Relaxed structures: P4/mmm MnPt(110) on P-4m2 InGaSb2(100) [zincblende (110)]

6 cells of MnPt(110) on 3 of InGaSb2(100), with [1-10] along [011]; the film is strained by +0.2% and −2.8% in the plane and +1.4% along its normal. The learned potential PET-MAD placed the film on the substrate, for up to three pairs of terminations. DFT then relaxed up to 6 Å on each side of the interface, with the rest of the substrate held and the rest of the film rigid, and the same atoms of each slab alone.

The interface (15 Ga, 15 In, 36 Mn, 36 Pt and 30 Sb atoms), relaxed in r2SCAN+rVV10:
132
Lattice="4.4447 6.3882 0 -8.8893 6.3882 0 0 0 46.08" pbc="T T F"
Sb -2.229 4.46 6.841
Sb 2.215 4.46 6.841
Sb -2.229 10.848 6.841
In -4.452 5.939 7.592
In -0.007 5.939 7.592
In -4.452 12.327 7.592
Ga -2.217 3.246 9.224
Ga 2.228 3.246 9.224
Ga -2.217 9.634 9.224
Sb 0.003 1.752 9.284
Sb -4.441 8.14 9.284
Sb 0.003 8.14 9.284
In 0 0 11.501
Sb -2.222 4.681 11.501
Sb 2.222 4.681 11.501
In -4.445 6.388 11.501
In 0 6.388 11.501
Sb -2.222 11.069 11.501
Sb 0 1.708 13.723
Ga -2.222 3.194 13.723
Ga 2.222 3.194 13.723
Sb -4.445 8.096 13.723
Sb 0 8.096 13.723
Ga -2.222 9.582 13.723
In 0 0 15.946
Sb -2.222 4.681 15.946
Sb 2.222 4.681 15.946
In -4.445 6.388 15.946
In 0 6.388 15.946
Sb -2.222 11.069 15.946
Sb 0 1.708 18.168
Ga -2.222 3.194 18.168
Ga 2.222 3.194 18.168
Sb -4.445 8.096 18.168
Sb 0 8.096 18.168
Ga -2.222 9.582 18.168
In 0 0 20.39
Sb -2.222 4.681 20.39
Sb 2.222 4.681 20.39
In -4.445 6.388 20.39
In 0 6.388 20.39
Sb -2.222 11.069 20.39
Ga -6.628 9.505 22.545
Sb 0.007 1.694 22.636
Ga -2.279 3.112 22.558
Sb -0.106 8.126 22.559
Ga -2.281 9.671 22.65
Sb -4.415 8.058 22.681
In -0.129 6.117 24.453
Sb 2.26 4.727 24.688
Sb -2.452 4.581 24.758
In -8.853 6.418 24.906
Sb -2.123 11.096 24.938
In -4.468 6.623 25.148
Sb -4.083 8.966 26.926
Sb 0.281 1.832 27.088
Sb -0.554 7.062 27.081
Ga -1.116 9.805 27.14
Ga -2.851 3.574 27.2
Ga 1.916 4.336 27.251
Pt -4.475 4.689 29.027
Mn -1.911 5.339 29.045
Mn 3.259 6.325 28.981
Mn -4.975 7.288 28.965
Pt -2.337 8.068 28.957
Mn -2.722 10.759 29.041
Pt -1.524 2.631 29.06
Pt 0.714 5.766 29.058
Pt -5.289 10.048 29.075
Pt -7.559 6.918 29.177
Mn 0.37 8.457 29.19
Mn 1.042 3.143 29.309
Pt -3.412 6.356 31.049
Mn -0.829 6.892 31.046
Mn -3.773 8.995 31.048
Mn -3.022 3.685 31.086
Pt -0.462 4.245 31.144
Mn 2.163 4.75 31.105
Mn -5.993 5.8 31.058
Pt 1.796 7.391 31.135
Pt -1.193 9.539 31.106
Pt -4.149 11.646 31.134
Mn -0.09 1.55 31.152
Pt -6.338 8.452 31.173
Pt -1.561 2.623 33.143
Mn 1.038 3.149 33.135
Pt -4.517 4.749 33.109
Mn -1.939 5.29 33.128
Pt 0.658 5.819 33.133
Mn 3.261 6.336 33.148
Pt -7.479 6.864 33.14
Mn -4.875 7.395 33.133
Pt -2.299 7.934 33.11
Mn 0.291 8.476 33.118
Pt -5.25 10.063 33.14
Mn -2.664 10.593 33.124
Mn -0.075 1.55 35.152
Mn -3.038 3.679 35.152
Pt -0.445 4.212 35.152
Mn 2.147 4.744 35.152
Mn -6.001 5.809 35.152
Pt -3.408 6.341 35.152
Mn -0.816 6.873 35.152
Pt 1.777 7.406 35.152
Pt -6.372 8.47 35.152
Mn -3.779 9.003 35.152
Pt -1.186 9.535 35.152
Pt -4.149 11.665 35.152
Pt -1.557 2.615 37.179
Mn 1.036 3.147 37.179
Pt -4.52 4.744 37.179
Mn -1.927 5.276 37.179
Pt 0.666 5.809 37.179
Mn 3.258 6.341 37.179
Pt -7.483 6.873 37.179
Mn -4.89 7.406 37.179
Pt -2.297 7.938 37.179
Mn 0.295 8.47 37.179
Pt -5.261 10.067 37.179
Mn -2.668 10.6 37.179
Mn -0.075 1.55 39.205
Mn -3.038 3.679 39.205
Pt -0.445 4.212 39.205
Mn 2.147 4.744 39.205
Mn -6.001 5.809 39.205
Pt -3.408 6.341 39.205
Mn -0.816 6.873 39.205
Pt 1.777 7.406 39.205
Pt -6.372 8.47 39.205
Mn -3.779 9.003 39.205
Pt -1.186 9.535 39.205
Pt -4.149 11.665 39.205

The strained slab of P4/mmm MnPt(110) alone (36 Mn and 36 Pt atoms), relaxed in r2SCAN+rVV10:
72
Lattice="4.4447 6.3882 0 -8.8893 6.3882 0 0 0 24" pbc="T T F"
Mn 0.898 3.116 6.844
Mn -2.065 5.245 6.844
Mn 3.121 6.31 6.844
Mn -5.028 7.374 6.844
Mn 0.157 8.439 6.844
Mn -2.806 10.569 6.844
Pt -1.694 2.583 7.037
Pt -4.657 4.713 7.037
Pt 0.528 5.777 7.037
Pt -7.621 6.842 7.037
Pt -2.435 7.907 7.037
Pt -5.398 10.036 7.037
Mn -0.213 1.519 8.949
Mn -3.176 3.648 8.949
Mn 2.01 4.713 8.949
Mn -6.139 5.777 8.949
Mn -0.954 6.842 8.949
Mn -3.917 8.972 8.949
Pt -0.583 4.18 8.972
Pt -3.546 6.31 8.972
Pt 1.639 7.375 8.972
Pt -6.509 8.439 8.972
Pt -1.324 9.504 8.972
Pt -4.287 11.633 8.972
Pt -1.694 2.583 10.99
Mn 0.898 3.116 10.986
Pt -4.657 4.713 10.99
Mn -2.065 5.245 10.986
Pt 0.528 5.778 10.99
Mn 3.121 6.31 10.986
Pt -7.62 6.842 10.99
Mn -5.028 7.375 10.986
Pt -2.435 7.907 10.99
Mn 0.158 8.439 10.986
Pt -5.398 10.036 10.99
Mn -2.805 10.569 10.986
Mn -0.213 1.519 13.013
Mn -3.176 3.648 13.013
Pt -0.583 4.181 13.013
Mn 2.01 4.713 13.013
Mn -6.139 5.778 13.013
Pt -3.546 6.31 13.013
Mn -0.953 6.842 13.013
Pt 1.639 7.375 13.013
Pt -6.509 8.439 13.013
Mn -3.916 8.972 13.013
Pt -1.324 9.504 13.013
Pt -4.287 11.633 13.013
Pt -1.694 2.583 15.04
Mn 0.898 3.116 15.04
Pt -4.657 4.713 15.04
Mn -2.065 5.245 15.04
Pt 0.528 5.778 15.04
Mn 3.121 6.31 15.04
Pt -7.62 6.842 15.04
Mn -5.028 7.375 15.04
Pt -2.435 7.907 15.04
Mn 0.158 8.439 15.04
Pt -5.398 10.036 15.04
Mn -2.805 10.569 15.04
Mn -0.213 1.519 17.067
Mn -3.176 3.648 17.067
Pt -0.583 4.181 17.067
Mn 2.01 4.713 17.067
Mn -6.139 5.778 17.067
Pt -3.546 6.31 17.067
Mn -0.953 6.842 17.067
Pt 1.639 7.375 17.067
Pt -6.509 8.439 17.067
Mn -3.916 8.972 17.067
Pt -1.324 9.504 17.067
Pt -4.287 11.633 17.067

The interface (15 Ga, 15 In, 36 Mn, 36 Pt and 30 Sb atoms), relaxed in r2SCAN+rVV10:
132
Lattice="4.4447 6.3882 0 -8.8893 6.3882 0 0 0 46.08" pbc="T T F"
Sb -0.003 1.559 6.665
Sb -4.447 7.947 6.665
Sb -0.003 7.947 6.665
Ga -2.225 2.757 7.526
Ga -6.67 9.146 7.526
Ga -2.225 9.146 7.526
In 0.003 0.08 9.098
In -4.442 6.468 9.098
In 0.003 6.468 9.098
Sb -2.223 4.736 9.258
Sb 2.222 4.736 9.258
Sb -2.223 11.124 9.258
Sb 0 1.708 11.426
Ga -2.222 3.194 11.426
Ga 2.222 3.194 11.426
Sb -4.445 8.096 11.426
Sb 0 8.096 11.426
Ga -2.222 9.582 11.426
In 0 0 13.648
Sb -2.222 4.681 13.648
Sb 2.222 4.681 13.648
In -4.445 6.388 13.648
In 0 6.388 13.648
Sb -2.222 11.069 13.648
Sb 0 1.708 15.871
Ga -2.222 3.194 15.871
Ga 2.222 3.194 15.871
Sb -4.445 8.096 15.871
Sb 0 8.096 15.871
Ga -2.222 9.582 15.871
In 0 0 18.093
Sb -2.222 4.681 18.093
Sb 2.222 4.681 18.093
In -4.445 6.388 18.093
In 0 6.388 18.093
Sb -2.222 11.069 18.093
Sb 0 1.708 20.315
Ga -2.222 3.194 20.315
Ga 2.222 3.194 20.315
Sb -4.445 8.096 20.315
Sb 0 8.096 20.315
Ga -2.222 9.582 20.315
Sb -2.168 4.674 22.524
In -4.354 6.404 22.546
In 0.021 6.415 22.539
Sb -2.163 11.134 22.502
In -4.462 12.726 22.509
Sb 2.19 4.649 22.564
Ga 2.132 3.074 24.736
Sb -4.381 8.244 24.682
Sb 0.035 8.154 24.724
Sb -0.111 1.592 24.775
Ga -2.23 3.257 24.765
Ga -2.136 9.738 24.759
Sb -2.161 4.863 26.894
In 0.137 6.549 27.004
In 0.033 0.245 27.245
In -3.871 7.389 27.243
Sb -2.018 10.989 27.25
Sb 1.947 3.644 27.379
Mn -1.795 1.456 29.211
Mn -4.638 3.423 29.162
Pt -2.813 9.292 29.219
Pt 0.849 1.952 29.266
Mn 0.356 4.659 29.314
Pt 3.069 5.188 29.254
Pt -5.072 6.111 29.292
Mn -5.402 8.812 29.291
Pt -2.152 4.011 29.382
Mn -7.663 5.629 29.446
Mn -2.359 6.643 29.385
Pt 0.152 7.273 29.488
Pt -0.257 0.347 31.303
Mn -0.621 2.99 31.326
Pt 1.978 3.534 31.305
Pt -6.17 4.545 31.323
Mn -3.589 5.098 31.345
Mn -6.54 7.253 31.298
Pt -3.95 7.767 31.295
Mn -4.328 10.425 31.279
Pt -3.201 2.468 31.412
Pt -0.984 5.63 31.422
Mn 1.62 6.179 31.363
Mn -1.357 8.315 31.354
Pt 0.869 1.918 33.345
Pt 3.108 5.111 33.349
Mn -7.652 5.65 33.339
Pt -5.066 6.183 33.347
Mn -5.434 8.841 33.344
Mn -1.721 1.389 33.376
Mn -4.694 3.519 33.38
Pt -2.094 4.053 33.395
Mn 0.512 4.573 33.377
Mn -2.479 6.719 33.37
Pt 0.125 7.244 33.389
Pt -2.853 9.377 33.352
Pt -0.243 0.325 35.384
Pt -3.206 2.454 35.384
Mn -0.613 2.987 35.384
Pt 1.979 3.519 35.384
Pt -6.169 4.584 35.384
Mn -3.576 5.116 35.384
Pt -0.984 5.648 35.384
Mn 1.609 6.181 35.384
Mn -6.54 7.245 35.384
Pt -3.947 7.778 35.384
Mn -1.354 8.31 35.384
Mn -4.317 10.44 35.384
Mn -1.725 1.39 37.411
Pt 0.868 1.922 37.411
Mn -4.688 3.519 37.411
Pt -2.095 4.051 37.411
Mn 0.498 4.584 37.411
Pt 3.091 5.116 37.411
Mn -7.651 5.648 37.411
Pt -5.058 6.181 37.411
Mn -2.465 6.713 37.411
Pt 0.127 7.245 37.411
Mn -5.428 8.842 37.411
Pt -2.836 9.375 37.411
Pt -0.243 0.325 39.438
Pt -3.206 2.454 39.438
Mn -0.613 2.987 39.438
Pt 1.979 3.519 39.438
Pt -6.169 4.584 39.438
Mn -3.576 5.116 39.438
Pt -0.984 5.648 39.438
Mn 1.609 6.181 39.438
Mn -6.54 7.245 39.438
Pt -3.947 7.778 39.438
Mn -1.354 8.31 39.438
Mn -4.317 10.44 39.438
